Relaxed structures from a DFT study of these cases:
- an O vacancy with added Cl near the interface of amorphous Al2O3 on bixbyite In2O3(001)
- an O vacancy near the interface of amorphous Al2O3 on bixbyite In2O3(001)

They can include metastable forms and reference structures, such as a clean host or a free molecule. Learned potentials proposed many of the starting structures, and made any amorphous part.

A periodic cell (Al44ClIn48O137, charge +2, net moment 1 μB), relaxed in r2SCAN:
230
Lattice="10.1571 0 0 0 10.1571 0 0 0 26.5713" pbc="T T T"
O 6.652 4.114 0.047
O 2.102 4.541 0.157
O 3.885 9.369 0.308
In 2.623 7.717 0.916
In 0.155 4.96 0.961
In 0.189 9.789 1.035
In 7.918 2.707 1.114
In 7.597 7.721 1.145
In 2.721 2.769 1.177
In 5.273 5.404 1.158
In 5.256 0.521 1.256
O 9.281 1.22 2.041
O 1.187 6.407 2.092
O 6.311 9.087 2.113
O 4.223 3.992 2.215
O 3.975 6.761 2.288
O 8.774 4.157 2.431
O 1.701 9.12 2.37
O 3.652 1.307 2.526
O 6.734 6.299 2.473
O 9.062 8.643 2.451
O 6.5 1.736 2.582
O 1.382 3.621 2.604
In 7.811 0.112 3.312
In 2.655 5.229 3.278
In 9.936 2.68 3.6
In 0.469 7.736 3.62
In 5.498 7.749 3.619
In 4.918 2.646 3.752
In 2.656 0.098 3.934
In 7.787 5.221 3.993
O 1.268 1.63 4.687
O 3.998 8.707 4.722
O 8.714 1.276 4.837
O 6.431 3.686 4.811
O 1.718 6.34 4.84
O 9.078 6.807 4.761
O 6.761 9.196 4.835
O 3.645 4.13 4.916
O 9.195 4.021 5.208
O 6.32 6.46 5.182
O 1.239 9.093 5.171
O 4.045 1.331 5.258
In 2.469 2.689 6.001
In 0.117 0.465 6.186
In 7.774 2.696 6.216
In 5.262 4.965 6.171
In 0.108 5.598 6.177
In 2.676 7.777 6.169
In 7.741 7.783 6.186
In 5.212 9.977 6.206
O 9.171 9.103 7.149
O 6.363 1.339 7.212
O 1.242 4.094 7.171
O 4.047 6.385 7.2
O 1.696 1.284 7.505
O 8.71 6.357 7.531
O 3.641 9.188 7.522
O 9.113 1.726 7.616
O 6.763 4.118 7.564
O 1.268 6.907 7.574
O 6.402 8.732 7.605
Cl 3.906 3.477 7.896
In 7.79 0.114 8.397
In 2.466 5.472 8.527
In 0.501 2.703 8.746
In 4.873 7.79 8.761
In 9.929 7.807 8.775
In 5.875 2.577 8.953
In 2.712 0.184 9.083
In 7.793 5.249 9.103
O 6.424 6.813 9.844
O 9.132 3.651 9.871
O 1.356 8.767 9.871
O 8.752 9.19 9.94
O 6.956 1.18 10.043
O 4.125 1.701 9.993
O 1.694 4.156 9.979
O 3.63 6.421 9.98
O 1.306 1.378 10.316
O 9.217 6.426 10.32
O 4.114 9.156 10.306
O 6.455 4.056 10.371
In 0.157 4.89 11.335
In 5.281 5.619 11.309
In 7.751 7.783 11.309
In 2.707 7.865 11.333
In 0.16 10.006 11.31
In 5.203 0.498 11.41
In 2.72 2.688 11.351
In 7.88 2.709 11.37
O 4.16 4.054 12.168
O 1.256 6.454 12.341
O 6.311 9.116 12.261
O 9.259 1.377 12.413
O 6.836 6.359 12.624
O 9.127 8.771 12.643
O 6.46 1.814 12.655
O 8.809 4.14 12.69
O 4.057 6.896 12.692
O 1.705 9.224 12.672
O 1.401 3.661 12.759
O 3.639 1.33 12.874
In 7.721 0.136 13.449
In 2.752 5.299 13.395
In 0.427 7.748 13.827
In 4.952 2.778 13.859
In 10.04 2.767 13.975
In 5.521 7.771 13.965
In 7.903 5.336 14.199
In 2.555 0.105 14.311
O 3.893 4.337 14.831
O 8.943 7.011 14.911
O 6.987 8.993 14.895
O 4.161 9.092 15.02
O 1.083 1.456 15.132
O 6.739 3.606 15.073
O 8.695 1.151 15.212
O 5.804 1.298 15.203
O 2.11 6.328 15.24
O 6.13 6.187 15.279
O 9.373 4.192 15.397
O 1.11 8.949 15.45
Al 7.269 2.036 15.791
Al 8 8.103 15.958
Al 4.771 0.213 16.085
Al 10.138 0.208 16.126
Al 6.005 4.75 16.242
O 3.346 1.222 16.334
Al 3.095 4.994 16.297
O 1.648 3.932 16.465
Al 1.715 7.373 16.668
Al 1.91 2.139 16.788
Al 0.09 4.812 16.784
O 9.127 9.086 16.939
O 4.632 4.115 17.16
O 0.181 6.542 17.266
O 7.457 4.894 17.377
O 7.037 7.649 17.36
O 5.636 9.993 17.539
O 0.598 1.13 17.567
O 7.33 2.114 17.557
O 3.031 6.27 17.592
O 1.435 8.587 17.998
Al 9.842 8.127 18.349
Al 8.012 3.522 18.429
O 9.785 3.992 18.395
Al 7.449 6.321 18.389
O 2.411 2.824 18.547
Al 5.862 8.441 18.489
Al 4.135 3.239 18.594
Al 6.532 0.88 18.706
O 4.177 8.229 18.971
Al 0.715 0.721 19.297
Al 3.775 6.425 19.293
O 5.94 6.518 19.251
Al 2.566 8.771 19.306
O 5.005 1.853 19.389
O 8.756 6.955 19.44
Al 1.076 3.59 19.488
O 6.822 9.44 19.581
O 9.729 9.516 19.641
O 6.902 3.958 19.717
O 4.181 4.596 19.709
O 2.416 0.297 19.782
O 7.702 1.478 20.032
O 2.17 7.261 20.125
O 0.259 2.184 20.234
Al 5.868 5.296 20.605
O 1.792 4.718 20.657
Al 8.214 9.873 20.654
Al 3.908 1.022 20.759
Al 6.468 2.577 20.895
O 4.351 6.346 21.207
Al 8.458 6.811 21.237
Al 1.501 6.314 21.444
O 3.066 2.432 21.539
Al 3.588 4.233 21.488
Al 9.266 2.295 21.638
O 5.529 1.207 21.715
O 5.402 3.932 21.782
O 7.178 5.75 21.759
O 7.86 8.408 21.792
O 3.699 9.49 21.763
O 9.11 0.558 22.05
O 9.946 6.149 21.962
O 7.747 3.013 22.077
Al 3.945 7.738 22.175
O 0.169 3.383 22.625
O 2.311 7.299 22.746
Al 1.868 2.798 22.914
O 1.445 0.925 22.965
Al 6.82 4.223 23.068
O 2.793 4.466 23.083
Al 2.897 10.135 23.187
Al 6.947 8.327 23.329
Al 10.112 0.046 23.399
Al 5.691 1.163 23.449
Al 9.859 4.968 23.381
O 5.2 7.824 23.481
O 0.041 8.528 23.931
O 6.877 10.028 23.989
O 4.084 0.873 24.129
O 6.15 2.709 24.126
O 8.297 4.701 24.13
O 5.892 5.341 24.241
O 7.845 7.322 24.445
O 0.829 5.806 24.504
Al 1.691 7.611 24.468
O 2.493 9.246 24.609
O 1.725 2.986 24.695
O 9.469 1.017 24.804
Al 2.434 4.772 24.935
Al 4.878 6.667 24.863
O 3.15 6.698 25.281
Al 7.882 0.375 25.377
Al 7.404 5.699 25.351
Al 9.372 7.747 25.37
Al 0.481 2.161 25.587
O 4.256 4.432 25.585
Al 3.212 0.378 25.731
Al 5.463 3.056 25.691
O 6 6.802 26.295
O 0.847 8.001 26.275
O 8.552 9.149 26.302
O 6.862 1.317 26.426
O 1.591 1.064 26.549
O 4.244 1.908 26.459
O 9.648 3.213 26.539
O 8.771 6.316 26.527

A periodic cell (Al44ClIn48O137, charge +3), relaxed in r2SCAN:
230
Lattice="10.1571 0 0 0 10.1571 0 0 0 26.5713" pbc="T T T"
O 6.65 4.13 0.039
O 2.246 4.53 0.133
O 3.905 9.373 0.292
In 2.638 7.729 0.908
In 0.171 4.966 0.97
In 0.194 9.786 1.032
In 7.931 2.717 1.111
In 2.743 2.725 1.201
In 5.286 5.412 1.19
In 7.607 7.726 1.159
In 5.275 0.52 1.251
O 9.292 1.231 2.021
O 1.21 6.401 2.063
O 6.32 9.091 2.117
O 4.236 3.98 2.217
O 3.982 6.766 2.293
O 8.786 4.167 2.42
O 1.714 9.116 2.363
O 3.676 1.289 2.53
O 1.379 3.638 2.55
O 6.748 6.304 2.482
O 9.076 8.649 2.451
O 6.516 1.743 2.574
In 7.822 0.118 3.314
In 2.677 5.227 3.28
In 9.946 2.684 3.595
In 0.482 7.737 3.617
In 5.511 7.756 3.633
In 4.938 2.64 3.764
In 2.67 0.092 3.94
In 7.799 5.224 4.001
O 1.286 1.643 4.666
O 4.007 8.707 4.726
O 8.731 1.282 4.829
O 6.445 3.689 4.812
O 1.725 6.344 4.822
O 9.091 6.811 4.757
O 6.772 9.201 4.836
O 3.654 4.128 4.911
O 9.21 4.022 5.197
O 6.333 6.462 5.185
O 1.248 9.097 5.166
O 4.056 1.33 5.258
In 2.479 2.688 6.004
In 0.128 0.468 6.183
In 7.787 2.699 6.218
In 5.273 4.968 6.176
In 0.118 5.6 6.177
In 2.685 7.779 6.171
In 7.753 7.786 6.189
In 5.223 9.979 6.214
O 9.182 9.106 7.148
O 6.376 1.341 7.211
O 1.251 4.095 7.167
O 4.054 6.386 7.197
O 1.704 1.284 7.498
O 8.72 6.357 7.53
O 3.65 9.189 7.523
O 9.124 1.727 7.611
O 6.774 4.119 7.563
O 1.276 6.907 7.567
O 6.412 8.733 7.607
Cl 3.917 3.479 7.894
In 7.801 0.115 8.398
In 2.474 5.473 8.525
In 0.509 2.704 8.744
In 4.882 7.791 8.762
In 9.937 7.806 8.774
In 5.883 2.577 8.952
In 2.72 0.185 9.081
In 7.8 5.25 9.102
O 6.431 6.812 9.849
O 9.139 3.651 9.87
O 1.363 8.767 9.869
O 8.76 9.189 9.942
O 6.963 1.178 10.043
O 4.133 1.702 9.992
O 1.701 4.156 9.978
O 3.638 6.42 9.978
O 1.313 1.377 10.311
O 9.221 6.427 10.321
O 4.121 9.156 10.307
O 6.462 4.056 10.371
In 2.725 2.687 11.347
In 0.164 4.889 11.331
In 5.283 5.615 11.305
In 7.757 7.782 11.307
In 2.712 7.864 11.328
In 0.167 10.005 11.306
In 5.211 0.498 11.406
In 7.886 2.708 11.366
O 4.164 4.052 12.171
O 1.261 6.453 12.338
O 6.318 9.116 12.266
O 9.268 1.376 12.411
O 6.833 6.36 12.634
O 9.132 8.767 12.647
O 6.468 1.812 12.656
O 8.815 4.139 12.689
O 4.059 6.895 12.69
O 1.709 9.222 12.672
O 1.409 3.66 12.761
O 3.644 1.33 12.875
In 7.732 0.139 13.441
In 2.756 5.298 13.392
In 0.44 7.749 13.822
In 4.954 2.776 13.853
In 10.047 2.764 13.968
In 5.515 7.778 13.953
In 7.904 5.328 14.192
In 2.557 0.107 14.307
O 3.916 4.357 14.834
O 8.937 7.018 14.909
O 6.995 8.988 14.892
O 4.161 9.092 15.021
O 1.084 1.452 15.134
O 6.731 3.603 15.073
O 8.696 1.146 15.212
O 5.812 1.285 15.202
O 2.1 6.326 15.239
O 6.134 6.194 15.285
O 9.368 4.191 15.393
O 1.106 8.944 15.457
Al 7.272 2.033 15.792
Al 7.999 8.104 15.972
Al 4.766 0.212 16.091
Al 10.135 0.206 16.127
Al 5.992 4.745 16.241
O 3.35 1.231 16.336
Al 3.088 4.997 16.296
O 1.645 3.928 16.458
Al 1.702 7.378 16.663
Al 1.905 2.136 16.788
Al 0.086 4.808 16.781
O 9.12 9.088 16.948
O 4.622 4.118 17.162
O 0.159 6.543 17.253
O 7.445 4.89 17.376
O 7.027 7.641 17.361
O 5.629 9.985 17.543
O 0.595 1.127 17.569
O 7.325 2.111 17.558
O 3.008 6.267 17.595
O 1.421 8.579 18.007
Al 8.005 3.52 18.428
O 9.778 3.99 18.39
Al 7.443 6.314 18.394
Al 9.831 8.13 18.36
O 2.401 2.824 18.546
Al 5.851 8.433 18.499
Al 4.126 3.236 18.59
Al 6.53 0.875 18.705
O 4.164 8.22 18.975
Al 0.706 0.719 19.299
Al 3.749 6.421 19.297
O 5.941 6.524 19.265
Al 2.555 8.768 19.314
O 5.005 1.859 19.392
O 8.749 6.948 19.448
Al 1.064 3.587 19.484
O 6.816 9.437 19.584
O 9.72 9.515 19.649
O 6.904 3.966 19.726
O 4.172 4.597 19.704
O 2.409 0.296 19.782
O 7.697 1.477 20.035
O 2.156 7.26 20.138
O 0.249 2.182 20.237
Al 5.852 5.295 20.605
O 1.777 4.716 20.653
Al 8.204 9.867 20.66
Al 3.898 1.018 20.756
Al 6.45 2.571 20.888
O 4.334 6.338 21.213
Al 8.441 6.805 21.246
O 3.053 2.431 21.535
Al 3.572 4.232 21.473
Al 1.483 6.308 21.452
Al 9.243 2.287 21.629
O 5.516 1.201 21.714
O 5.385 3.927 21.779
O 7.155 5.743 21.783
O 7.843 8.401 21.8
O 3.686 9.482 21.766
O 9.927 6.14 21.976
O 9.092 0.554 22.057
O 7.725 3.003 22.081
Al 3.926 7.731 22.179
O 0.142 3.377 22.63
O 2.292 7.293 22.759
Al 1.846 2.792 22.895
O 1.431 0.925 22.962
Al 6.795 4.205 23.063
O 2.772 4.475 23.062
Al 2.886 10.138 23.183
Al 6.933 8.327 23.336
Al 10.101 0.045 23.401
Al 5.682 1.163 23.446
Al 9.829 4.957 23.388
O 5.186 7.816 23.49
O 0.02 8.524 23.935
O 6.867 10.029 23.996
O 4.076 0.871 24.125
O 6.126 2.715 24.125
O 8.256 4.699 24.138
O 5.831 5.32 24.262
O 0.813 5.78 24.52
O 7.82 7.31 24.454
Al 1.671 7.628 24.477
O 2.474 9.259 24.61
O 1.728 2.991 24.681
O 9.47 1.02 24.815
Al 2.421 4.774 24.878
Al 4.853 6.693 24.889
O 3.127 6.722 25.292
Al 7.879 0.379 25.379
Al 7.388 5.692 25.383
Al 9.351 7.75 25.376
Al 0.496 2.158 25.579
O 4.252 4.479 25.559
Al 3.219 0.38 25.723
Al 5.46 3.061 25.697
O 5.99 6.798 26.305
O 0.834 8.005 26.275
O 8.537 9.151 26.305
O 6.87 1.344 26.418
O 4.253 1.915 26.455
O 9.69 3.247 26.529
O 8.766 6.315 26.534
O 1.605 1.073 26.551

A periodic cell (Al44ClIn48O137, net moment 1 μB), relaxed in r2SCAN:
230
Lattice="10.1571 0 0 0 10.1571 0 0 0 26.5713" pbc="T T T"
O 6.47 4.046 0.094
O 1.948 4.525 0.238
O 3.866 9.484 0.322
In 2.661 7.774 0.907
In 0.068 4.983 1.031
In 0.187 9.835 1.028
In 7.849 2.706 1.067
In 7.578 7.766 1.106
In 5.271 0.593 1.219
In 2.684 2.804 1.221
In 5.318 5.44 1.231
O 9.271 1.246 2.042
O 1.175 6.446 2.107
O 6.291 9.117 2.099
O 4.18 4.049 2.235
O 3.984 6.808 2.302
O 8.71 4.154 2.426
O 9.048 8.671 2.435
O 1.698 9.164 2.361
O 3.646 1.349 2.52
O 6.766 6.355 2.49
O 6.482 1.767 2.597
O 1.355 3.645 2.678
In 7.795 0.132 3.295
In 2.633 5.271 3.285
In 9.899 2.684 3.601
In 0.453 7.77 3.61
In 5.495 7.794 3.622
In 4.899 2.678 3.753
In 2.65 0.125 3.927
In 7.776 5.242 4.006
O 1.245 1.633 4.69
O 3.986 8.738 4.731
O 8.689 1.284 4.845
O 6.416 3.709 4.819
O 9.069 6.828 4.765
O 6.752 9.223 4.839
O 3.63 4.159 4.932
O 1.703 6.364 4.855
O 9.178 4.035 5.214
O 6.303 6.485 5.187
O 1.225 9.107 5.169
O 4.03 1.358 5.261
In 2.445 2.712 5.988
In 0.102 0.472 6.182
In 7.756 2.707 6.216
In 5.245 4.986 6.173
In 0.099 5.614 6.173
In 2.662 7.796 6.168
In 7.729 7.8 6.184
In 5.197 9.998 6.204
O 6.348 1.348 7.223
O 1.224 4.106 7.18
O 4.031 6.397 7.214
O 9.162 9.111 7.16
O 1.682 1.293 7.51
O 8.697 6.365 7.537
O 3.633 9.198 7.531
O 9.093 1.733 7.623
O 6.742 4.125 7.574
O 1.258 6.923 7.583
O 6.391 8.744 7.613
Cl 3.884 3.478 7.91
In 7.779 0.119 8.398
In 2.448 5.479 8.528
In 0.491 2.703 8.741
In 4.865 7.791 8.757
In 9.915 7.809 8.775
In 5.86 2.579 8.954
In 2.699 0.185 9.081
In 7.784 5.247 9.098
O 6.413 6.809 9.85
O 9.122 3.646 9.878
O 1.344 8.763 9.887
O 4.118 1.693 10.003
O 1.688 4.153 9.99
O 3.622 6.412 9.992
O 8.738 9.192 9.951
O 6.938 1.175 10.058
O 1.294 1.375 10.326
O 9.204 6.425 10.331
O 4.104 9.148 10.317
O 6.45 4.049 10.381
In 2.715 2.678 11.349
In 0.146 4.881 11.329
In 5.267 5.606 11.301
In 7.74 7.777 11.304
In 2.7 7.853 11.334
In 0.151 10 11.309
In 5.2 0.486 11.409
In 7.867 2.695 11.37
O 4.161 4.034 12.172
O 6.301 9.102 12.278
O 9.246 1.362 12.425
O 1.246 6.438 12.352
O 6.823 6.35 12.628
O 6.458 1.796 12.68
O 8.798 4.124 12.686
O 4.048 6.879 12.701
O 9.115 8.764 12.65
O 1.694 9.206 12.685
O 1.39 3.643 12.758
O 3.639 1.303 12.882
In 2.748 5.276 13.385
In 7.712 0.114 13.46
In 0.413 7.738 13.82
In 4.943 2.74 13.879
In 10.04 2.741 13.963
In 5.528 7.742 13.964
In 7.889 5.314 14.184
In 2.575 0.066 14.316
O 3.832 4.258 14.818
O 8.929 6.992 14.899
O 6.989 8.967 14.918
O 4.167 9.034 15.03
O 1.083 1.414 15.117
O 6.735 3.572 15.101
O 8.698 1.122 15.228
O 5.805 1.246 15.234
O 2.139 6.294 15.25
O 6.114 6.146 15.277
O 9.357 4.17 15.37
O 1.116 8.906 15.465
Al 7.265 1.998 15.801
Al 8.014 8.081 15.978
Al 4.788 0.134 16.114
Al 10.146 0.177 16.12
O 3.354 1.158 16.303
Al 6.041 4.736 16.274
Al 3.07 4.938 16.288
O 1.619 3.874 16.435
Al 0.076 4.782 16.75
Al 1.694 7.322 16.672
Al 1.928 2.091 16.755
O 9.15 9.063 16.953
O 4.64 4.088 17.126
O 0.14 6.513 17.223
O 7.478 4.873 17.404
O 7.072 7.603 17.376
O 0.633 1.085 17.555
O 7.319 2.059 17.567
O 2.885 6.14 17.637
O 5.592 9.891 17.601
O 1.479 8.517 18.032
O 9.778 3.941 18.34
Al 8.014 3.469 18.425
Al 7.592 6.315 18.415
Al 9.885 8.121 18.378
O 2.459 2.776 18.488
Al 4.179 3.2 18.564
Al 5.866 8.299 18.588
Al 6.528 0.811 18.724
O 4.154 8.013 18.999
Al 0.759 0.698 19.288
O 5.025 1.817 19.383
Al 1.103 3.578 19.378
Al 3.407 6.246 19.391
O 6.201 6.587 19.402
Al 2.604 8.721 19.367
O 8.904 6.944 19.459
O 6.829 9.405 19.613
O 9.754 9.521 19.631
O 6.934 3.907 19.723
O 4.29 4.572 19.654
O 2.463 0.273 19.771
O 7.73 1.447 20.044
O 0.305 2.182 20.183
O 1.89 4.847 20.303
O 2.11 7.307 20.287
Al 5.942 5.306 20.598
Al 8.243 9.826 20.668
Al 3.936 1.018 20.77
Al 6.485 2.562 20.912
O 4.292 6.269 21.214
Al 8.565 6.779 21.259
Al 3.674 4.249 21.416
O 3.1 2.479 21.51
Al 9.255 2.264 21.562
Al 1.658 6.163 21.637
O 5.537 1.218 21.728
O 7.306 5.673 21.735
O 5.44 3.941 21.782
O 7.898 8.365 21.798
O 3.737 9.495 21.766
O 9.163 0.536 22.022
O 10.049 6.112 21.998
O 7.752 2.946 22.105
Al 3.985 7.724 22.19
O 0.145 3.388 22.503
O 2.51 4.677 22.729
Al 1.827 2.855 22.811
O 2.391 7.357 22.85
O 1.487 0.973 22.925
Al 6.925 4.234 23.077
Al 2.928 10.155 23.19
Al 6.936 8.293 23.332
Al 0.006 0.076 23.393
Al 9.938 4.95 23.396
Al 5.726 1.186 23.472
O 5.212 7.747 23.484
O 0.097 8.567 23.928
O 6.896 10.021 23.963
O 4.103 0.921 24.112
O 6.152 2.734 24.152
O 8.416 4.665 24.164
O 6.106 5.394 24.151
O 7.937 7.365 24.419
Al 1.741 7.712 24.524
O 1.664 3.136 24.592
O 0.838 5.872 24.551
O 2.473 9.364 24.645
O 9.491 1.056 24.771
Al 4.82 6.371 24.872
Al 2.322 4.866 25.112
O 4.103 4.602 25.306
Al 7.469 5.789 25.252
Al 7.919 0.356 25.353
O 3.125 6.826 25.423
Al 9.436 7.765 25.368
Al 0.464 2.254 25.56
Al 5.255 3.283 25.556
Al 3.215 0.486 25.735
O 6.008 6.747 26.269
O 0.861 8.07 26.296
O 8.597 9.147 26.277
O 4.207 2.027 26.415
O 1.584 1.176 26.518
O 6.927 1.18 26.485
O 9.582 3.236 26.53
O 8.776 6.341 26.523

A periodic cell (Al44ClIn48O137, charge +1), relaxed in r2SCAN:
230
Lattice="10.1571 0 0 0 10.1571 0 0 0 26.5713" pbc="T T T"
O 6.54 4.015 0.113
O 1.951 4.533 0.198
O 3.857 9.424 0.319
In 2.639 7.72 0.879
In 0.071 4.959 0.978
In 0.182 9.789 1.037
In 7.857 2.67 1.096
In 7.564 7.717 1.104
In 5.253 0.547 1.224
In 2.689 2.8 1.175
In 5.264 5.388 1.151
O 9.269 1.205 2.064
O 1.156 6.406 2.106
O 6.286 9.081 2.105
O 4.177 4.014 2.241
O 3.963 6.768 2.28
O 8.732 4.133 2.434
O 9.035 8.628 2.443
O 1.692 9.114 2.372
O 3.634 1.321 2.516
O 6.726 6.301 2.473
O 6.475 1.723 2.613
O 1.37 3.601 2.665
In 7.79 0.096 3.295
In 2.622 5.237 3.265
In 9.908 2.662 3.593
In 0.45 7.735 3.605
In 5.48 7.746 3.597
In 4.89 2.65 3.741
In 2.643 0.097 3.913
In 7.766 5.216 3.984
O 1.243 1.611 4.698
O 3.987 8.705 4.722
O 8.688 1.258 4.847
O 6.409 3.682 4.816
O 9.063 6.8 4.765
O 6.746 9.19 4.837
O 3.624 4.135 4.933
O 1.704 6.335 4.852
O 9.173 4.014 5.214
O 6.299 6.459 5.183
O 1.224 9.084 5.172
O 4.026 1.328 5.258
In 2.45 2.687 5.985
In 0.1 0.455 6.177
In 7.756 2.686 6.204
In 5.242 4.959 6.161
In 0.095 5.592 6.166
In 2.661 7.774 6.158
In 7.724 7.777 6.174
In 5.198 9.971 6.189
O 6.346 1.33 7.214
O 1.226 4.09 7.176
O 4.035 6.38 7.206
O 9.157 9.095 7.151
O 1.682 1.279 7.509
O 8.698 6.354 7.534
O 3.631 9.181 7.522
O 9.095 1.72 7.621
O 6.748 4.111 7.568
O 1.258 6.903 7.579
O 6.391 8.726 7.606
Cl 3.888 3.464 7.9
In 7.776 0.106 8.39
In 2.456 5.465 8.518
In 0.491 2.695 8.737
In 4.863 7.782 8.751
In 9.917 7.801 8.767
In 5.867 2.574 8.945
In 2.704 0.179 9.075
In 7.784 5.242 9.095
O 6.415 6.807 9.845
O 9.128 3.647 9.872
O 1.347 8.761 9.872
O 8.743 9.185 9.94
O 6.947 1.175 10.042
O 4.12 1.693 9.994
O 1.688 4.151 9.98
O 3.621 6.411 9.982
O 1.301 1.373 10.318
O 9.209 6.42 10.322
O 4.108 9.149 10.304
O 6.451 4.05 10.373
In 2.716 2.682 11.345
In 0.153 4.884 11.33
In 5.276 5.613 11.305
In 7.748 7.776 11.305
In 2.704 7.857 11.329
In 0.156 9.998 11.304
In 5.201 0.49 11.404
In 7.876 2.702 11.364
O 4.158 4.047 12.165
O 1.254 6.446 12.342
O 6.309 9.11 12.261
O 9.256 1.37 12.409
O 6.833 6.353 12.626
O 9.127 8.764 12.642
O 6.46 1.807 12.654
O 8.806 4.131 12.688
O 4.056 6.888 12.692
O 1.707 9.218 12.668
O 1.399 3.653 12.756
O 3.64 1.323 12.872
In 7.72 0.129 13.446
In 2.751 5.289 13.394
In 0.432 7.745 13.826
In 4.955 2.768 13.86
In 10.042 2.758 13.972
In 5.525 7.756 13.966
In 7.905 5.327 14.198
In 2.562 0.098 14.31
O 3.883 4.311 14.824
O 8.949 7.002 14.905
O 6.997 8.979 14.891
O 4.169 9.08 15.015
O 1.09 1.452 15.129
O 6.748 3.594 15.079
O 8.702 1.142 15.207
O 5.813 1.284 15.197
O 2.131 6.322 15.239
O 6.127 6.165 15.279
O 9.384 4.188 15.391
O 1.118 8.947 15.442
Al 7.275 2.021 15.791
Al 8.017 8.099 15.957
Al 4.782 0.198 16.084
Al 10.152 0.203 16.123
O 3.353 1.206 16.322
Al 6.032 4.738 16.261
Al 3.11 4.978 16.298
O 1.657 3.922 16.458
Al 1.736 7.353 16.675
Al 1.924 2.133 16.791
Al 0.101 4.801 16.784
O 9.144 9.082 16.934
O 4.648 4.096 17.155
O 0.197 6.532 17.256
O 7.486 4.883 17.381
O 7.059 7.632 17.351
O 5.655 9.976 17.529
O 0.616 1.121 17.565
O 7.343 2.099 17.552
O 3.044 6.25 17.592
O 1.456 8.579 17.99
Al 8.032 3.499 18.434
O 9.803 3.981 18.393
Al 7.482 6.315 18.393
Al 9.862 8.129 18.351
O 2.429 2.821 18.538
Al 5.881 8.421 18.486
Al 4.156 3.229 18.603
Al 6.539 0.867 18.708
O 4.193 8.215 18.95
O 5.966 6.509 19.238
Al 0.732 0.715 19.301
Al 3.786 6.416 19.305
Al 2.589 8.766 19.305
O 5.01 1.827 19.379
O 8.79 6.965 19.429
Al 1.102 3.589 19.494
O 6.838 9.426 19.572
O 9.743 9.514 19.636
O 6.908 3.929 19.703
O 4.207 4.59 19.708
O 2.432 0.289 19.782
O 7.709 1.463 20.024
O 2.186 7.257 20.111
O 0.275 2.18 20.223
O 1.825 4.725 20.643
Al 5.902 5.289 20.601
Al 8.222 9.866 20.662
Al 3.937 1.014 20.771
Al 6.498 2.571 20.911
O 4.376 6.351 21.195
Al 8.501 6.826 21.236
Al 1.549 6.318 21.448
O 3.093 2.434 21.531
Al 3.625 4.227 21.501
O 5.553 1.212 21.727
Al 9.313 2.289 21.651
O 7.255 5.721 21.691
O 5.44 3.932 21.778
O 7.853 8.405 21.791
O 3.731 9.485 21.765
O 9.996 6.168 21.949
O 9.141 0.549 22.039
O 7.784 2.99 22.084
Al 3.995 7.728 22.211
O 0.218 3.397 22.59
O 2.352 7.304 22.746
O 1.466 0.939 22.941
Al 1.903 2.806 22.927
Al 6.899 4.23 23.071
O 2.814 4.466 23.087
Al 2.916 10.142 23.18
Al 6.916 8.305 23.34
Al 10.144 0.046 23.398
Al 9.934 4.981 23.365
Al 5.704 1.178 23.473
O 5.198 7.758 23.52
O 0.093 8.532 23.915
O 6.874 10.019 23.981
O 4.08 0.907 24.114
O 8.405 4.688 24.122
O 6.082 5.385 24.145
O 6.147 2.725 24.152
O 7.928 7.368 24.408
O 0.867 5.837 24.497
Al 1.73 7.638 24.468
O 2.487 9.292 24.61
O 1.704 2.999 24.703
O 9.472 1.009 24.787
Al 4.839 6.383 24.89
Al 2.412 4.78 25.025
Al 7.468 5.784 25.234
O 3.13 6.782 25.345
Al 7.898 0.331 25.372
Al 9.428 7.756 25.365
Al 0.45 2.176 25.599
Al 5.311 3.231 25.611
O 4.201 4.613 25.577
Al 3.199 0.424 25.73
O 6.037 6.751 26.269
O 0.858 8.032 26.285
O 8.588 9.122 26.294
O 4.214 1.97 26.425
O 6.908 1.163 26.5
O 9.579 3.182 26.549
O 8.782 6.32 26.502
O 1.566 1.085 26.556
